Relaxed surfaces of GeSiB6 (Imma)

Miller indices refer to the conventional cell with roughly a = 8.4 Å, b = 12.8 Å, c = 6.2 Å. A slab's termination, or an adsorbate's site, needn't be the most stable one. Unless it was free, the lattice is the bulk crystal's, which may come from another functional.

A (010) slab (48 B, 8 Ge and 8 Si atoms), relaxed in r2SCAN with the first 20 atoms held:
64
Lattice="6.1953 0 0 0 8.4382 0 0 0 25.3835" pbc="T T F"
B 1.421 0 11.001
B 4.798 0 11.049
B 1.677 4.219 11.001
B 4.495 4.219 11.049
B 0.01 0.917 11.525
B 3.088 3.303 11.525
B 3.088 5.136 11.525
B 0.01 7.522 11.525
Si 3.113 0 12.084
Si 6.18 4.219 12.084
Ge 0.348 1.945 13.299
Ge 2.75 2.275 13.299
Ge 2.75 6.164 13.299
Ge 0.348 6.494 13.299
Si 3.113 0 14.514
Si 6.18 4.219 14.514
B 0.01 0.917 15.073
B 3.088 3.303 15.073
B 3.088 5.136 15.073
B 0.01 7.522 15.073
Ge 0.054 6.477 6.749
Ge 3.418 2.055 7.143
Ge 5.824 2.331 7.311
Ge 3.835 6.412 7.272
Si 0.074 4.48 8.077
Si 3.021 8.422 8.106
B 6.159 0.882 8.73
B 3.118 3.35 8.715
B 3.159 5.115 8.726
B 6.128 7.534 8.679
B 1.7 4.252 9.2
B 1.381 8.432 9.199
B 4.731 0.007 9.267
B 4.566 4.208 9.264
B 0.963 1.473 10.109
B 2.124 2.758 10.097
B 2.141 5.698 10.113
B 0.953 6.968 10.097
B 5.221 1.475 10.159
B 4.068 2.749 10.158
B 4.082 5.692 10.161
B 5.227 6.969 10.15
B 1.669 4.244 15.601
B 4.501 4.243 15.555
B 1.429 8.414 15.602
B 4.792 8.414 15.556
B 5.217 1.498 16.345
B 4.075 2.721 16.344
B 0.978 1.496 16.374
B 2.118 2.723 16.373
B 2.127 5.651 16.642
B 4.071 5.651 16.616
B 0.973 7.006 16.642
B 5.221 7.006 16.616
B 1.423 0.169 17.437
B 4.752 0.17 17.395
B 4.54 4.048 17.393
B 1.677 4.05 17.437
B 6.181 1.138 17.818
B 3.112 3.079 17.817
B 3.111 4.815 17.849
B 6.182 7.841 17.845
Si 0.003 3.196 18.148
Si 3.096 1.019 18.164

A (010) slab (48 B, 8 Ge and 8 Si atoms), relaxed in r2SCAN:
64
Lattice="6.1953 0 0 0 8.4382 0 0 0 26.5982" pbc="T T F"
Ge 4.646 2.109 7.611
Ge 4.647 6.328 7.611
Si 3.191 0 8.016
Si 6.102 4.219 8.016
B 6.016 0.882 8.741
B 3.277 3.338 8.74
B 3.277 5.101 8.741
B 6.016 7.557 8.74
B 1.344 0 9.013
B 1.753 4.219 9.013
B 4.671 0 9.408
B 4.622 4.219 9.408
B 0.968 1.463 10.025
B 2.13 2.756 10.025
B 2.129 5.682 10.025
B 0.968 6.975 10.025
B 5.223 1.473 10.23
B 4.07 2.746 10.23
B 4.07 5.692 10.23
B 5.223 6.965 10.23
B 1.454 0 10.908
B 1.643 4.219 10.908
B 4.822 0 11.146
B 4.471 4.219 11.146
B 0.073 0.911 11.521
B 3.024 3.308 11.521
B 3.024 5.13 11.521
B 0.073 7.527 11.521
Si 3.102 0 12.085
Si 6.191 4.219 12.085
Ge 0.368 1.936 13.299
Ge 2.73 2.283 13.299
Ge 2.73 6.155 13.299
Ge 0.368 6.503 13.299
Si 3.102 0 14.513
Si 6.191 4.219 14.513
B 0.073 0.911 15.077
B 3.024 3.308 15.077
B 3.024 5.13 15.077
B 0.073 7.527 15.077
B 4.822 0 15.453
B 4.471 4.219 15.453
B 1.454 0 15.69
B 1.643 4.219 15.69
B 5.223 1.473 16.368
B 4.07 2.746 16.368
B 4.07 5.692 16.368
B 5.223 6.965 16.368
B 0.968 1.463 16.573
B 2.129 2.756 16.573
B 2.13 5.682 16.573
B 0.968 6.975 16.573
B 4.671 0 17.19
B 4.622 4.219 17.19
B 1.344 0 17.585
B 1.753 4.219 17.585
B 6.016 0.882 17.858
B 3.277 3.337 17.858
B 3.277 5.101 17.858
B 6.016 7.556 17.858
Si 3.191 0 18.582
Si 6.102 4.219 18.582
Ge 4.647 2.11 18.987
Ge 4.646 6.329 18.987

A (110) slab (48 B, 8 Ge and 8 Si atoms), relaxed in r2SCAN:
64
Lattice="6.1953 0 0 3.0976 7.6231 0 0 0 27.9792" pbc="T T F"
B 6.155 5.481 7.058
Ge 3.052 0.198 7.613
B 4.794 6.276 7.717
B 7.512 6.263 7.681
Si 3.056 7.006 8.085
B 5.225 4.647 8.225
B 7.073 4.632 8.211
B 3.075 2.171 8.916
B 6.13 6.015 8.864
B 2.093 3.712 9.089
B 4.016 3.731 9.091
Si 6.17 1.258 9.317
B 1.649 2.14 9.919
B 4.507 2.191 9.918
B 3.052 4.603 10.378
B 3.09 1.284 10.477
Ge 2.844 6.654 10.635
Ge 6.651 6.91 10.584
B 1.644 3.667 10.868
B 4.468 3.715 10.873
Si 6.148 4.583 11.479
B 2.103 2.138 11.658
B 4.067 2.172 11.665
B 3.062 3.629 11.92
B 3.105 7.547 12.47
B 0.969 1.407 12.743
B 5.227 1.433 12.743
Si 6.171 6.537 13.006
B 4.502 7.469 13.508
B 7.873 7.5 13.514
Ge 2.75 4.529 13.806
B 6.203 2.286 13.974
B 3.09 6.573 14.005
Ge 6.543 4.33 14.174
B 1.42 1.359 14.465
B 4.791 1.389 14.471
Si 3.122 2.322 14.974
B 4.066 7.426 15.236
B 8.324 7.451 15.237
B 6.188 1.312 15.509
B 6.231 5.23 16.059
B 5.226 6.687 16.315
B 7.19 6.721 16.321
Si 3.145 4.276 16.5
B 4.825 5.144 17.106
B 7.649 5.192 17.111
Ge 6.449 2.205 17.344
Ge 2.642 1.948 17.396
B 6.203 7.575 17.502
B 6.241 4.256 17.601
B 4.786 6.667 18.062
B 7.644 6.719 18.06
Si 3.123 7.601 18.662
B 5.277 5.128 18.888
B 7.2 5.147 18.89
B 3.163 2.843 19.115
B 6.218 6.688 19.063
B 2.22 4.227 19.768
B 4.068 4.212 19.754
Si 6.237 1.853 19.894
B 1.781 2.596 20.298
B 4.499 2.583 20.262
Ge 3.144 1.038 20.366
B 3.138 3.378 20.921

A (100) slab (72 B, 12 Ge and 12 Si atoms), relaxed in r2SCAN:
96
Lattice="6.1953 0 0 0 12.6982 0 0 0 26.2273" pbc="T T F"
Ge 5.498 3.175 6.856
Ge 0.697 9.524 6.856
B 0.796 0.04 7.58
B 0.796 6.309 7.58
B 5.399 6.389 7.58
B 5.399 12.658 7.58
B 6.147 1.471 7.989
B 6.147 4.878 7.989
B 0.048 7.82 7.989
B 0.048 11.227 7.989
B 4.73 0.873 8.881
B 1.42 0.98 8.878
Si 3.098 2.038 8.878
Si 3.098 4.311 8.878
B 1.42 5.37 8.878
B 4.73 5.476 8.881
B 1.465 7.222 8.881
B 4.776 7.329 8.878
Si 3.097 8.387 8.878
Si 3.097 10.66 8.878
B 4.776 11.719 8.878
B 1.465 11.825 8.881
B 6.177 1.414 9.819
B 6.177 4.935 9.819
B 0.018 7.763 9.819
B 0.018 11.284 9.819
B 0.963 0.025 10.343
B 0.963 6.324 10.343
B 5.233 6.374 10.343
B 5.233 12.673 10.343
Ge 5.832 3.175 10.859
Ge 0.363 9.524 10.859
Ge 3.43 3.175 11.178
Ge 2.765 9.524 11.178
B 2.131 0.02 11.638
B 2.131 6.329 11.638
B 4.064 6.369 11.638
B 4.064 12.679 11.638
B 3.116 1.403 12.201
B 3.116 4.946 12.201
B 3.079 7.752 12.201
B 3.079 11.295 12.201
B 1.704 0.928 13.114
B 4.524 0.868 13.114
Si 0.017 1.957 13.114
Si 0.017 4.392 13.114
B 1.704 5.421 13.114
B 4.524 5.481 13.114
B 1.671 7.217 13.114
B 4.492 7.277 13.114
Si 6.178 8.307 13.114
Si 6.178 10.741 13.114
B 1.671 11.83 13.114
B 4.492 11.77 13.114
B 3.116 1.403 14.026
B 3.116 4.946 14.026
B 3.079 7.752 14.026
B 3.079 11.295 14.026
B 2.131 0.02 14.589
B 2.131 6.329 14.589
B 4.064 6.369 14.589
B 4.064 12.679 14.589
Ge 3.43 3.175 15.049
Ge 2.765 9.524 15.049
Ge 5.832 3.175 15.369
Ge 0.363 9.524 15.369
B 0.963 0.025 15.885
B 0.963 6.324 15.885
B 5.233 6.374 15.885
B 5.233 12.673 15.885
B 6.177 1.414 16.408
B 6.177 4.935 16.408
B 0.018 7.763 16.408
B 0.018 11.284 16.408
B 4.73 0.873 17.347
B 1.42 0.98 17.35
Si 3.098 2.038 17.35
Si 3.098 4.311 17.35
B 1.42 5.37 17.35
B 4.73 5.476 17.347
B 1.465 7.222 17.347
B 4.776 7.329 17.35
Si 3.097 8.387 17.35
Si 3.097 10.66 17.35
B 4.776 11.719 17.35
B 1.465 11.825 17.347
B 6.147 1.471 18.239
B 6.147 4.878 18.239
B 0.048 7.82 18.239
B 0.048 11.227 18.239
B 0.796 0.04 18.648
B 0.796 6.309 18.648
B 5.399 6.389 18.648
B 5.399 12.658 18.648
Ge 5.498 3.175 19.371
Ge 0.697 9.524 19.371

A (130) slab (72 B, 12 Ge and 12 Si atoms), relaxed in r2SCAN:
96
Lattice="6.1953 0 0 3.0976 14.1605 0 0 0 25.1023" pbc="T T F"
Ge 5.42 12.792 6.896
B 2.966 1.932 7.342
B 5.113 4.381 7.418
B 6.809 4.195 7.632
B 4.637 6.011 7.627
Si 6.136 0.24 7.775
B 4.422 1.33 7.933
B 3.988 3.183 7.941
B 2.959 0.354 8.008
B 2.003 3.222 8.017
B 5.87 7.062 8.047
B 1.541 1.424 8.065
B 5.971 5.407 8.486
Si 2.992 6.824 8.469
B 7.333 6.202 8.598
Ge 3.371 9.14 8.611
Ge 5.869 8.973 8.827
Si 6.152 11.409 8.753
B 3.073 12.653 8.976
B 3.976 0.618 9.483
B 4.465 2.339 9.493
B 3.066 3.429 9.529
B 2.084 0.652 9.558
B 1.641 2.396 9.596
B 3.057 10.921 9.718
B 7.822 11.947 9.757
B 4.496 11.961 9.825
B 8.259 13.658 10.034
B 4.029 13.667 10.092
B 3.074 1.826 10.42
Si 6.148 2.871 10.502
Ge 3.411 5.154 10.706
Ge 5.896 5.392 10.657
Si 3.104 7.66 10.793
B 6.179 8.668 10.875
B 8.28 10.993 11.222
B 4.02 10.995 11.263
B 7.805 12.688 11.43
B 4.435 12.707 11.502
B 3.028 13.743 11.534
B 7.609 8.111 11.733
B 6.196 7.097 11.779
B 4.773 8.116 11.789
B 7.141 9.835 11.819
B 5.203 9.842 11.853
B 3.019 12.114 12.308
Si 6.126 13.214 12.383
Ge 3.453 1.64 12.455
Ge 5.84 1.28 12.647
Si 6.265 3.867 12.719
B 3.176 4.967 12.794
B 7.188 7.238 13.25
B 5.249 7.246 13.283
B 7.617 8.964 13.313
B 6.194 9.984 13.323
B 4.782 8.969 13.369
B 3.168 3.338 13.568
B 1.76 4.374 13.6
B 4.585 4.392 13.673
B 2.175 6.085 13.839
B 4.111 6.087 13.88
B 6.211 8.412 14.227
Si 3.091 9.421 14.309
Ge 6.494 11.688 14.445
Ge 2.784 11.927 14.396
Si 3.145 0.049 14.601
B 6.219 1.094 14.682
B 2.166 3.413 15.01
B 4.132 3.422 15.068
B 1.7 5.12 15.277
B 4.568 5.133 15.346
B 3.138 6.159 15.384
B 1.457 0.524 15.507
B 1.013 2.268 15.545
B 4.828 0.581 15.61
B 5.317 2.302 15.62
B 3.129 13.652 15.574
B 3.122 4.427 16.126
Si 6.239 5.672 16.349
Ge 6.521 8.107 16.275
Ge 2.824 7.941 16.491
B 5.057 10.879 16.505
Si 3.203 10.256 16.633
B 6.42 11.673 16.616
B 1.557 1.496 17.037
B 6.334 2.566 17.094
B 6.52 10.019 17.056
B 4.193 13.858 17.085
B 4.871 1.59 17.169
B 8.402 13.897 17.161
Si 3.157 2.68 17.327
B 7.754 11.069 17.475
B 5.582 12.885 17.471
B 7.277 12.699 17.684
B 6.326 0.988 17.76
Ge 6.971 4.288 18.206
